Relaxed structures from a DFT study of a Si dangling bond (backed by three C) near the interface of nitrided SiO2 on the polar faces of 4H-SiC

They can include metastable forms and reference structures, such as a clean host or a free molecule. Learned potentials proposed many of the starting structures, and made any amorphous part.

A reaction's end (C83H4N13O63Si122, net moment 1 μB), relaxed in r2SCAN:
285
Lattice="11.0972 0 0 -0.4268 11.089 0 -0.4669 -0.38 26.8402" pbc="T T T"
C 7.986 0.702 0.545
C 2.027 2.06 0.714
C 3.287 7.287 0.696
C 0.208 7.948 0.687
C 10.13 2.939 0.797
C 6.341 6.514 0.755
N 5.005 1.377 0.924
C 1.215 5.058 0.864
N 8.375 8.785 0.887
N 5.406 9.565 0.867
N 2.45 10.249 0.942
N 10.544 10.97 0.898
N 7.095 3.607 0.972
N 4.193 4.284 0.973
N 9.25 5.823 1.006
Si 9.729 1.135 1.309
Si 5.028 7.852 1.28
Si 1.994 8.55 1.332
Si 10.046 9.288 1.296
Si 7.104 10.007 1.254
Si 1.577 0.324 1.36
Si 6.681 1.902 1.352
Si 3.758 2.588 1.363
Si 0.764 3.332 1.426
Si 8.777 4.135 1.431
Si 5.842 4.776 1.436
Si 2.944 5.514 1.427
Si 8.049 7.075 1.404
Si 4.139 10.757 1.362
Si -0.158 6.249 1.466
C 1.578 0.378 3.25
C 9.683 1.133 3.213
C 6.71 1.855 3.243
C 4.994 7.772 3.198
C 1.992 8.496 3.229
C 10.126 9.238 3.21
C 7.129 10.028 3.185
C 4.142 10.732 3.249
C 3.713 2.59 3.259
C 0.746 3.333 3.293
C 8.831 4.087 3.299
C 5.856 4.827 3.302
C 2.882 5.562 3.295
C -0.119 6.286 3.317
C 7.98 7.056 3.279
Si 8.837 10.486 3.845
Si 6.277 0.139 3.878
Si 3.287 0.868 3.891
Si 0.3 1.603 3.885
Si 8.407 2.352 3.889
Si 5.426 3.088 3.899
Si 2.453 3.827 3.913
Si 10.547 4.56 3.922
Si 7.557 5.327 3.921
Si 4.583 6.062 3.904
Si 1.591 6.785 3.907
Si 9.69 7.537 3.905
Si 6.699 8.296 3.859
Si 3.71 9.005 3.863
Si 0.721 9.738 3.873
C 6.276 0.136 5.78
C 3.29 0.872 5.786
C 0.3 1.605 5.777
C 8.412 2.35 5.783
C 5.432 3.091 5.788
C 2.447 3.832 5.796
C 10.548 4.568 5.802
C 7.557 5.323 5.802
C 4.58 6.061 5.792
C 1.587 6.789 5.798
C 9.688 7.536 5.792
C 6.695 8.281 5.769
C 3.711 9.002 5.771
C 0.726 9.735 5.772
C 8.836 10.479 5.753
Si 1.581 0.369 6.396
Si 9.689 1.108 6.393
Si 6.707 1.858 6.415
Si 3.727 2.598 6.41
Si 0.735 3.333 6.407
Si 8.833 4.083 6.406
Si 5.852 4.822 6.419
Si 2.875 5.561 6.413
Si -0.129 6.303 6.41
Si 7.979 7.049 6.416
Si 4.995 7.782 6.415
Si 2.007 8.512 6.418
Si 10.117 9.257 6.409
Si 7.129 9.997 6.404
Si 4.141 10.728 6.41
C 1.584 0.365 8.278
C 9.689 1.103 8.274
C 6.706 1.861 8.306
C 3.732 2.602 8.289
C 0.735 3.336 8.288
C 8.827 4.089 8.28
C 5.848 4.82 8.309
C 2.877 5.56 8.292
C -0.134 6.308 8.288
C 7.981 7.045 8.31
C 4.993 7.777 8.308
C 2.005 8.511 8.318
C 10.118 9.26 8.305
C 7.127 9.993 8.3
C 4.139 10.726 8.308
Si -0.117 -0.106 8.934
Si 7.986 0.627 8.935
Si 4.997 1.365 8.938
Si 2.034 2.079 8.887
Si 10.093 2.837 8.867
Si 7.131 3.592 8.936
Si 4.144 4.326 8.947
Si 1.163 5.094 8.89
Si 9.266 5.805 8.934
Si 6.273 6.545 8.943
Si 8.412 8.772 8.941
Si 5.42 9.495 8.943
Si 3.286 7.278 8.951
Si 0.291 8.021 8.951
Si 2.43 10.235 8.952
C 2.044 2.069 10.75
C 10.085 2.836 10.717
C -0.11 -0.097 10.841
C 7.987 0.631 10.835
C 4.992 1.366 10.834
C 7.137 3.596 10.832
C 1.163 5.106 10.752
C 9.269 5.803 10.84
C 6.276 6.544 10.839
C 8.414 8.779 10.838
C 5.414 9.485 10.844
C 4.147 4.328 10.857
C 3.276 7.269 10.856
C 0.278 8.018 10.862
C 2.423 10.229 10.865
Si 0.731 3.334 11.156
Si 9.708 1.144 11.44
Si 6.699 1.872 11.445
Si 8.864 4.064 11.442
Si 7.988 7.05 11.449
Si 1.59 0.395 11.504
Si 3.704 2.6 11.465
Si 5.866 4.822 11.482
Si 2.843 5.54 11.489
Si -0.122 6.276 11.493
Si 4.982 7.75 11.481
Si 1.984 8.495 11.486
Si 10.118 9.282 11.482
Si 7.119 9.997 11.463
Si 4.14 10.727 11.463
C 0.732 3.328 12.881
C 9.723 1.171 13.338
C 6.683 1.883 13.315
C 7.991 7.067 13.323
C 3.689 2.612 13.376
C 8.9 4.051 13.36
C 5.906 4.833 13.4
C 2.823 5.502 13.427
C -0.13 6.254 13.449
C 4.96 7.721 13.392
C 1.968 8.484 13.374
C 10.115 9.315 13.395
C 7.107 9.997 13.358
C 4.136 10.712 13.357
C 1.593 0.417 13.497
Si 0.356 1.838 13.905
Si 8.405 2.36 13.932
Si 2.212 3.736 13.895
Si -0.377 4.383 13.908
Si 7.665 5.333 13.943
Si 3.683 8.98 13.915
Si 6.256 0.159 13.955
Si 3.334 0.889 14.012
Si 5.423 3.129 13.995
Si 9.678 7.588 13.972
Si 6.674 8.252 13.969
Si 8.804 10.554 13.957
Si 4.55 5.962 14.053
Si 1.567 6.73 14.087
Si 0.725 9.745 14.074
C 0.734 3.3 15.203
O 3.641 0.968 15.639
O 8.382 2.199 15.571
O 7.984 5.436 15.552
O 6.617 8.146 15.609
O 3.528 8.908 15.552
O 8.57 10.762 15.591
N 6.301 0.41 15.702
O 4.538 5.682 15.697
N 9.534 7.779 15.686
N 5.375 3.109 15.758
N 0.77 9.428 15.821
N 1.647 6.791 15.868
H 5.782 8.372 16.034
Si 7.925 0.762 16.209
Si 5.059 1.47 16.302
H 0.718 3.274 16.292
Si 2.158 8.428 16.297
Si 8.995 6.328 16.447
Si 5.012 4.505 16.736
O 10.37 5.45 16.714
Si -0.587 8.78 16.707
Si 0.624 6.254 17.187
H 7.41 9.363 17.411
O 6.124 5.191 17.71
O 0.06 7.689 17.735
O 7.905 0.915 17.788
O 3.921 3.94 17.84
O 8.251 6.758 17.787
O 2.629 8.422 17.823
O 9.832 9.723 17.829
O 4.906 1.523 17.919
Si 6.88 6.358 18.53
O 1.171 5.654 18.616
O 5.948 7.683 18.699
Si 4.003 2.599 18.763
O 0.266 0.697 18.88
O 2.522 2 18.985
Si 10.019 10.488 19.234
Si 7.615 0.389 19.281
O 2.055 10.424 19.348
Si 2.469 8.86 19.358
O 5.997 10.367 19.351
Si 1.726 0.752 19.587
O 8.987 -0.277 19.773
Si 5.531 8.849 19.755
O 7.425 5.817 19.948
Si 0.684 6.38 20.026
O 3.941 8.789 20.012
O 10.143 6.22 20.116
O 1.431 7.843 20.09
O 7.425 1.73 20.16
O 4.642 2.818 20.222
O -0.376 9.821 20.575
Si 8.803 5.527 20.752
O 8.928 3.899 20.869
O 6.237 8.454 21.147
O 1.454 0.854 21.196
Si 7.926 2.714 21.355
O 1.195 5.66 21.392
Si 5.134 2.62 21.746
Si 0.221 10.674 21.844
O 6.554 3.386 21.919
O 5.438 1.075 22.154
O 8.577 6.146 22.22
O 7.609 10.431 22.165
O 8.663 1.845 22.512
Si 6.616 9.213 22.507
O 10.537 0.057 22.785
O 3.985 3.122 22.751
O 1.262 9.89 22.81
Si 8.98 0.334 23.011
Si 1.295 5.786 22.995
O 5.317 9.813 23.251
O 2.349 6.925 23.444
Si 5.281 0.24 23.533
O 1.833 4.376 23.547
Si 7.732 6.613 23.493
O 7.343 8.168 23.457
O 6.398 5.709 23.662
O -0.097 6.129 23.731
O 3.72 0.222 23.868
Si 3.185 3.663 24.036
Si 2.04 10.353 24.164
O 8.626 0.012 24.576
O 4.592 7.318 24.697
O 6.14 0.871 24.776
O 4.202 4.681 24.779
Si 5.3 5.862 24.828
O 8.636 6.531 24.811
Si 2.995 7.523 24.792
O 2.579 9.058 24.941
O 1.508 0.13 25.127
O 2.648 2.534 25.065
Si 10.127 6.05 25.093
O -0.054 2.157 25.206
O 8.268 2.369 25.349
Si 7.6 0.867 25.513
O 9.985 4.468 25.458
Si 1.424 1.653 25.678
Si 9.735 2.91 25.819
O 2.528 6.697 26.119
O -0.286 7.145 26.117
O 6.134 5.86 26.206
H 0.793 4.684 26.614

A reaction's end (C83H4N13O63Si122, net moment 1 μB), relaxed in r2SCAN:
285
Lattice="11.0972 0 0 -0.4268 11.089 0 -0.4669 -0.38 26.8402" pbc="T T T"
C 7.985 0.702 0.545
C 2.026 2.06 0.714
C 3.286 7.289 0.696
C 0.208 7.949 0.688
C 10.129 2.941 0.797
C 6.341 6.516 0.755
N 5.005 1.378 0.924
C 1.214 5.059 0.864
N 8.374 8.787 0.887
N 5.405 9.566 0.867
N 2.449 10.25 0.942
N 10.543 10.971 0.898
N 7.094 3.608 0.971
N 4.192 4.285 0.972
N 9.25 5.825 1.006
Si 9.729 1.136 1.309
Si 5.027 7.853 1.281
Si 1.993 8.552 1.333
Si 10.045 9.289 1.297
Si 7.103 10.008 1.255
Si 1.576 0.325 1.361
Si 6.68 1.903 1.352
Si 3.757 2.589 1.363
Si 0.763 3.333 1.426
Si 8.776 4.136 1.432
Si 5.841 4.777 1.436
Si 2.944 5.515 1.427
Si 8.049 7.077 1.405
Si 4.138 10.758 1.362
Si -0.159 6.25 1.467
C 9.683 1.134 3.213
C 6.709 1.856 3.243
C 4.993 7.773 3.198
C 1.992 8.497 3.23
C 10.125 9.239 3.21
C 7.128 10.029 3.185
C 4.141 10.733 3.249
C 1.577 0.378 3.25
C 3.712 2.591 3.259
C 0.745 3.334 3.292
C 8.83 4.088 3.299
C 5.855 4.828 3.302
C 2.881 5.564 3.294
C -0.12 6.288 3.317
C 7.979 7.057 3.279
Si 8.837 10.487 3.846
Si 6.276 0.14 3.878
Si 3.286 0.869 3.891
Si 0.299 1.605 3.885
Si 8.406 2.353 3.89
Si 5.426 3.089 3.899
Si 2.453 3.829 3.913
Si 10.546 4.561 3.923
Si 7.556 5.329 3.922
Si 4.583 6.063 3.905
Si 1.59 6.787 3.908
Si 9.689 7.539 3.906
Si 6.699 8.298 3.86
Si 3.71 9.006 3.864
Si 0.721 9.739 3.874
C 6.275 0.137 5.78
C 3.289 0.873 5.786
C 0.299 1.607 5.777
C 8.411 2.351 5.783
C 5.431 3.093 5.788
C 2.447 3.833 5.796
C 10.548 4.569 5.802
C 7.557 5.325 5.803
C 4.579 6.063 5.792
C 1.587 6.79 5.798
C 9.688 7.537 5.793
C 6.694 8.282 5.769
C 3.71 9.003 5.772
C 0.726 9.736 5.772
C 8.835 10.48 5.754
Si 1.58 0.37 6.397
Si 9.689 1.11 6.393
Si 6.706 1.859 6.415
Si 3.727 2.6 6.41
Si 0.735 3.334 6.407
Si 8.833 4.084 6.407
Si 5.851 4.824 6.42
Si 2.875 5.562 6.414
Si -0.129 6.304 6.41
Si 7.978 7.05 6.417
Si 4.994 7.784 6.415
Si 2.007 8.513 6.42
Si 10.116 9.258 6.411
Si 7.128 9.998 6.405
Si 4.14 10.729 6.41
C 1.583 0.365 8.279
C 9.688 1.104 8.273
C 6.705 1.862 8.306
C 3.732 2.603 8.289
C 0.735 3.336 8.288
C 8.827 4.09 8.28
C 5.847 4.822 8.309
C 2.877 5.562 8.293
C -0.134 6.309 8.288
C 7.98 7.047 8.311
C 4.992 7.778 8.308
C 2.005 8.512 8.319
C 10.117 9.261 8.307
C 7.126 9.995 8.301
C 4.138 10.727 8.308
Si -0.118 -0.104 8.936
Si 7.985 0.629 8.935
Si 4.996 1.367 8.938
Si 2.033 2.079 8.888
Si 10.092 2.838 8.868
Si 7.13 3.593 8.935
Si 4.144 4.327 8.947
Si 1.163 5.095 8.89
Si 9.266 5.807 8.934
Si 6.272 6.547 8.944
Si 8.41 8.773 8.945
Si 5.419 9.496 8.944
Si 3.287 7.279 8.954
Si 0.291 8.023 8.951
Si 2.429 10.236 8.953
C 2.044 2.068 10.75
C 10.085 2.835 10.718
C -0.111 -0.095 10.843
C 7.986 0.635 10.834
C 4.991 1.367 10.834
C 7.137 3.599 10.83
C 1.164 5.105 10.752
C 9.269 5.806 10.839
C 6.275 6.546 10.839
C 8.411 8.781 10.844
C 5.41 9.486 10.844
C 4.147 4.329 10.857
C 3.278 7.271 10.859
C 0.279 8.018 10.862
C 2.422 10.23 10.867
Si 0.73 3.333 11.155
Si 9.706 1.143 11.447
Si 6.698 1.875 11.444
Si 8.865 4.066 11.438
Si 1.588 0.395 11.505
Si 3.703 2.601 11.464
Si 5.866 4.824 11.482
Si 2.844 5.541 11.489
Si -0.12 6.276 11.489
Si 7.983 7.05 11.451
Si 4.986 7.753 11.49
Si 1.985 8.495 11.488
Si 10.118 9.283 11.482
Si 7.111 10.003 11.464
Si 4.139 10.728 11.465
C 0.733 3.324 12.88
C 9.719 1.163 13.346
C 6.679 1.892 13.313
C 7.992 7.055 13.325
C 7.085 10.021 13.349
C 3.687 2.612 13.375
C 8.903 4.051 13.353
C 5.906 4.835 13.4
C 2.827 5.501 13.427
C -0.123 6.249 13.447
C 4.974 7.726 13.397
C 1.971 8.484 13.379
C 10.123 9.311 13.394
C 4.131 10.716 13.359
C 1.59 0.417 13.5
Si 0.35 1.835 13.906
Si 8.405 2.364 13.926
Si 2.212 3.734 13.894
Si -0.375 4.379 13.903
Si 7.666 5.327 13.937
Si 3.692 8.979 13.913
Si 6.249 0.172 13.953
Si 3.33 0.891 14.014
Si 5.419 3.134 13.994
Si 9.685 7.577 13.95
Si 6.702 8.276 14.024
Si 8.787 10.534 13.974
Si 4.555 5.971 14.05
Si 1.573 6.727 14.084
Si 0.726 9.744 14.075
H 8.313 8.758 15.032
C 0.733 3.299 15.201
O 3.634 0.971 15.642
O 8.368 2.238 15.571
O 7.991 5.425 15.551
O 3.533 8.905 15.554
O 8.58 10.816 15.611
N 6.299 0.43 15.7
O 4.535 5.691 15.698
N 9.564 7.75 15.695
O 6.48 8.141 15.663
N 5.365 3.117 15.757
N 0.774 9.425 15.831
N 1.649 6.787 15.869
H 5.579 8.246 15.995
Si 7.916 0.801 16.207
Si 5.051 1.479 16.301
H 0.717 3.274 16.29
Si 2.166 8.423 16.297
Si 9.005 6.291 16.457
Si 5.007 4.511 16.734
O 10.387 5.436 16.724
Si -0.567 8.776 16.727
Si 0.642 6.245 17.193
O 6.125 5.194 17.707
O 0.071 7.679 17.746
O 7.905 0.916 17.788
O 3.918 3.949 17.843
O 8.261 6.754 17.782
O 2.634 8.412 17.824
O 9.791 9.688 17.835
O 4.904 1.531 17.919
Si 6.885 6.361 18.523
O 1.184 5.648 18.623
O 5.967 7.691 18.688
O 0.278 0.664 18.843
Si 3.998 2.605 18.761
O 2.518 1.997 18.975
Si 10.014 10.477 19.226
Si 7.619 0.4 19.282
O 2.069 10.418 19.35
O 6.023 10.356 19.323
Si 2.482 8.855 19.36
Si 1.728 0.742 19.571
Si 5.546 8.85 19.745
O 8.996 -0.252 19.778
O 7.431 5.82 19.942
Si 0.692 6.376 20.032
O 3.957 8.788 20.006
O 10.15 6.218 20.116
O 1.445 7.838 20.094
O 7.416 1.737 20.161
O 4.631 2.822 20.224
O -0.378 9.811 20.566
Si 8.806 5.531 20.752
O 8.926 3.903 20.871
O 6.247 8.458 21.14
O 1.438 0.854 21.176
Si 7.921 2.72 21.357
O 1.198 5.655 21.397
Si 5.129 2.624 21.746
Si 0.215 10.672 21.834
O 6.548 3.392 21.919
O 5.436 1.079 22.152
O 8.577 6.153 22.217
O 7.602 10.439 22.161
O 8.659 1.849 22.512
Si 6.615 9.216 22.503
O 10.532 0.056 22.774
O 3.981 3.123 22.754
O 1.261 9.897 22.802
Si 8.977 0.338 23.008
Si 1.295 5.785 23.001
O 5.312 9.813 23.242
O 2.349 6.926 23.444
Si 5.279 0.24 23.529
Si 7.732 6.619 23.491
O 7.343 8.174 23.455
O 1.832 4.377 23.556
O 6.398 5.715 23.661
O -0.099 6.131 23.732
O 3.718 0.226 23.863
Si 3.186 3.665 24.041
Si 2.037 10.357 24.158
O 8.627 0.014 24.573
O 4.591 7.322 24.696
O 6.14 0.867 24.772
O 4.204 4.683 24.78
Si 5.3 5.866 24.828
O 8.635 6.536 24.809
Si 2.994 7.526 24.791
O 2.577 9.062 24.934
O 1.505 0.133 25.122
O 2.65 2.534 25.069
Si 10.126 6.052 25.094
O -0.054 2.16 25.206
O 8.267 2.369 25.348
Si 7.6 0.866 25.512
O 9.981 4.469 25.457
Si 1.423 1.654 25.679
Si 9.733 2.912 25.819
O 2.527 6.702 26.118
O -0.288 7.146 26.117
O 6.135 5.865 26.205
H 0.792 4.685 26.614

A reaction's end (C83H4N13O63Si122, net moment 1 μB), relaxed in r2SCAN:
285
Lattice="11.0972 0 0 -0.4268 11.089 0 -0.4669 -0.38 26.8402" pbc="T T T"
C 7.984 0.698 0.547
C 2.025 2.056 0.716
C 3.284 7.286 0.699
C 0.207 7.944 0.69
C 10.127 2.936 0.799
C 6.339 6.512 0.759
N 5.003 1.374 0.927
C 1.213 5.055 0.867
N 8.372 8.782 0.89
N 5.403 9.562 0.87
N 2.447 10.246 0.945
N 10.541 10.967 0.9
N 7.092 3.604 0.974
N 4.191 4.281 0.976
N 9.248 5.82 1.01
Si 9.726 1.131 1.311
Si 5.025 7.849 1.284
Si 1.991 8.547 1.336
Si 10.043 9.285 1.298
Si 7.101 10.004 1.257
Si 1.574 0.321 1.363
Si 6.678 1.899 1.353
Si 3.755 2.585 1.365
Si 0.761 3.328 1.428
Si 8.774 4.132 1.433
Si 5.839 4.773 1.438
Si 2.942 5.511 1.429
Si 8.046 7.072 1.408
Si 4.136 10.754 1.365
Si -0.161 6.246 1.469
C 9.68 1.13 3.216
C 6.707 1.853 3.245
C 4.991 7.769 3.201
C 1.989 8.494 3.233
C 10.122 9.235 3.213
C 7.126 10.025 3.188
C 1.574 0.375 3.253
C 3.709 2.588 3.262
C 0.742 3.33 3.295
C 8.828 4.084 3.301
C 5.853 4.824 3.305
C 2.879 5.56 3.297
C -0.123 6.284 3.32
C 7.977 7.053 3.282
C 4.139 10.73 3.252
Si 8.834 10.483 3.848
Si 6.273 0.136 3.881
Si 3.284 0.866 3.894
Si 0.296 1.601 3.887
Si 8.403 2.349 3.892
Si 5.423 3.086 3.901
Si 2.45 3.825 3.915
Si 10.544 4.557 3.925
Si 7.553 5.325 3.924
Si 4.58 6.059 3.908
Si 1.588 6.783 3.911
Si 9.687 7.535 3.908
Si 6.696 8.294 3.863
Si 3.707 9.002 3.866
Si 0.718 9.735 3.876
C 6.272 0.134 5.783
C 3.286 0.87 5.789
C 0.296 1.603 5.78
C 8.408 2.348 5.786
C 5.428 3.09 5.791
C 2.443 3.83 5.799
C 10.544 4.565 5.805
C 7.553 5.321 5.806
C 4.576 6.059 5.796
C 1.583 6.787 5.801
C 9.684 7.534 5.795
C 6.691 8.279 5.772
C 3.707 9 5.775
C 0.722 9.733 5.775
C 8.832 10.476 5.756
Si 1.577 0.367 6.4
Si 9.685 1.106 6.396
Si 6.703 1.856 6.418
Si 3.723 2.596 6.413
Si 0.731 3.331 6.41
Si 8.829 4.081 6.41
Si 5.848 4.82 6.423
Si 2.872 5.559 6.417
Si -0.133 6.3 6.413
Si 7.975 7.047 6.42
Si 4.99 7.78 6.418
Si 2.003 8.51 6.422
Si 10.113 9.255 6.413
Si 7.125 9.995 6.407
Si 4.137 10.726 6.413
C 1.579 0.363 8.282
C 9.685 1.102 8.277
C 6.701 1.86 8.309
C 3.728 2.601 8.293
C 0.731 3.334 8.292
C 8.823 4.087 8.284
C 5.843 4.819 8.313
C 2.872 5.559 8.296
C -0.139 6.306 8.291
C 7.976 7.043 8.314
C 4.988 7.775 8.312
C 2 8.509 8.322
C 10.113 9.258 8.309
C 7.122 9.992 8.303
C 4.135 10.725 8.311
Si -0.122 -0.107 8.938
Si 7.981 0.626 8.938
Si 4.992 1.364 8.941
Si 2.029 2.077 8.891
Si 10.088 2.836 8.871
Si 7.126 3.591 8.939
Si 1.158 5.093 8.894
Si 9.261 5.804 8.938
Si 6.268 6.544 8.947
Si 8.407 8.77 8.944
Si 5.415 9.494 8.947
Si 4.139 4.325 8.951
Si 3.282 7.277 8.956
Si 0.286 8.02 8.954
Si 2.425 10.233 8.955
C 10.08 2.834 10.721
C -0.115 -0.098 10.845
C 7.982 0.631 10.837
C 4.987 1.366 10.838
C 2.039 2.067 10.754
C 7.132 3.596 10.835
C 1.159 5.104 10.756
C 9.263 5.802 10.845
C 6.27 6.544 10.844
C 8.408 8.777 10.841
C 5.408 9.484 10.848
C 4.142 4.327 10.862
C 3.271 7.269 10.863
C 0.272 8.016 10.864
C 2.418 10.228 10.869
Si 0.726 3.333 11.16
Si 9.703 1.143 11.444
Si 6.694 1.872 11.448
Si 8.859 4.062 11.445
Si 1.584 0.394 11.508
Si 3.699 2.599 11.469
Si 5.86 4.822 11.487
Si 2.838 5.54 11.495
Si -0.127 6.275 11.496
Si 7.981 7.049 11.454
Si 4.977 7.751 11.49
Si 1.976 8.494 11.49
Si 10.112 9.28 11.485
Si 7.113 9.997 11.464
Si 4.134 10.726 11.466
C 0.728 3.326 12.885
C 9.718 1.169 13.344
C 6.678 1.884 13.319
C 7.983 7.066 13.329
C 3.684 2.611 13.381
C 8.895 4.049 13.363
C 5.9 4.833 13.404
C 2.819 5.503 13.434
C 4.957 7.724 13.406
C 1.957 8.486 13.377
C 10.107 9.312 13.397
C 7.1 9.999 13.357
C 4.13 10.713 13.359
C 1.587 0.416 13.502
C -0.134 6.252 13.45
Si 0.352 1.837 13.909
Si 8.401 2.358 13.937
Si 2.207 3.736 13.9
Si -0.381 4.381 13.911
Si 7.66 5.33 13.945
Si 3.673 8.981 13.919
Si 6.251 0.16 13.951
Si 3.329 0.889 14.018
Si 5.418 3.13 13.998
Si 9.673 7.583 13.973
Si 6.672 8.258 13.985
Si 8.797 10.55 13.957
Si 4.545 5.964 14.062
Si 1.561 6.731 14.092
Si 0.712 9.745 14.081
C 0.73 3.297 15.206
O 3.64 0.969 15.645
O 8.383 2.193 15.579
O 7.982 5.425 15.555
O 6.659 8.173 15.623
O 3.493 8.925 15.55
O 8.561 10.745 15.594
N 6.3 0.413 15.7
O 4.535 5.681 15.704
N 9.534 7.762 15.684
N 5.375 3.11 15.761
N 0.74 9.434 15.832
N 1.639 6.798 15.872
H 5.894 8.524 16.099
Si 7.926 0.753 16.208
Si 5.057 1.474 16.306
H 0.713 3.273 16.295
Si 2.132 8.439 16.303
Si 9.003 6.311 16.444
Si 5.015 4.506 16.741
O 10.38 5.439 16.712
Si -0.617 8.773 16.715
Si 0.623 6.258 17.192
H 4.943 9.774 17.265
O 6.132 5.188 17.713
O 0.051 7.691 17.742
O 7.91 0.855 17.789
O 3.927 3.941 17.847
O 8.278 6.735 17.794
O 2.606 8.439 17.828
O 9.753 9.683 17.842
O 4.918 1.526 17.924
Si 6.906 6.344 18.532
O 1.175 5.658 18.619
O 6.008 7.689 18.698
O 0.33 0.627 18.808
Si 4.015 2.602 18.772
O 2.537 1.996 18.996
Si 10.036 10.471 19.22
Si 7.65 0.403 19.309
Si 2.497 8.853 19.373
O 6.072 10.347 19.403
O 2.124 10.426 19.413
Si 1.751 0.736 19.585
O 9.051 -0.189 19.813
Si 5.57 8.831 19.765
O 7.439 5.795 19.951
Si 0.696 6.38 20.034
O 3.979 8.755 19.999
O 10.154 6.226 20.13
O 1.458 7.836 20.102
O 7.43 1.762 20.15
O 4.654 2.827 20.229
O -0.358 9.797 20.557
Si 8.816 5.533 20.767
O 8.948 3.907 20.904
O 1.41 0.864 21.179
O 6.245 8.415 21.169
Si 7.937 2.721 21.366
O 1.203 5.651 21.396
Si 5.143 2.624 21.754
Si 0.214 10.662 21.831
O 6.564 3.388 21.936
O 5.446 1.076 22.153
O 8.575 6.172 22.223
O 7.593 10.422 22.16
O 8.667 1.83 22.51
Si 6.608 9.2 22.518
O 10.527 0.018 22.779
O 3.992 3.119 22.759
O 1.272 9.898 22.795
Si 8.974 0.317 23.006
Si 1.298 5.78 23
O 5.303 9.808 23.245
O 2.348 6.923 23.448
Si 5.28 0.238 23.529
Si 7.73 6.621 23.503
O 7.338 8.176 23.489
O 1.837 4.371 23.553
O 6.398 5.713 23.666
O -0.097 6.122 23.734
O 3.718 0.23 23.863
Si 3.189 3.66 24.043
Si 2.04 10.357 24.155
O 8.621 0.002 24.573
O 4.591 7.318 24.7
O 6.139 0.863 24.775
O 4.204 4.679 24.785
Si 5.299 5.863 24.831
O 8.637 6.526 24.818
Si 2.993 7.525 24.793
O 2.58 9.062 24.933
O 1.507 0.129 25.121
O 2.65 2.532 25.072
Si 10.129 6.045 25.096
O -0.054 2.153 25.208
O 8.269 2.361 25.348
Si 7.6 0.859 25.512
O 9.984 4.462 25.462
Si 1.424 1.649 25.68
Si 9.733 2.905 25.82
O 2.525 6.702 26.121
O -0.286 7.14 26.12
O 6.134 5.862 26.209
H 0.791 4.681 26.617
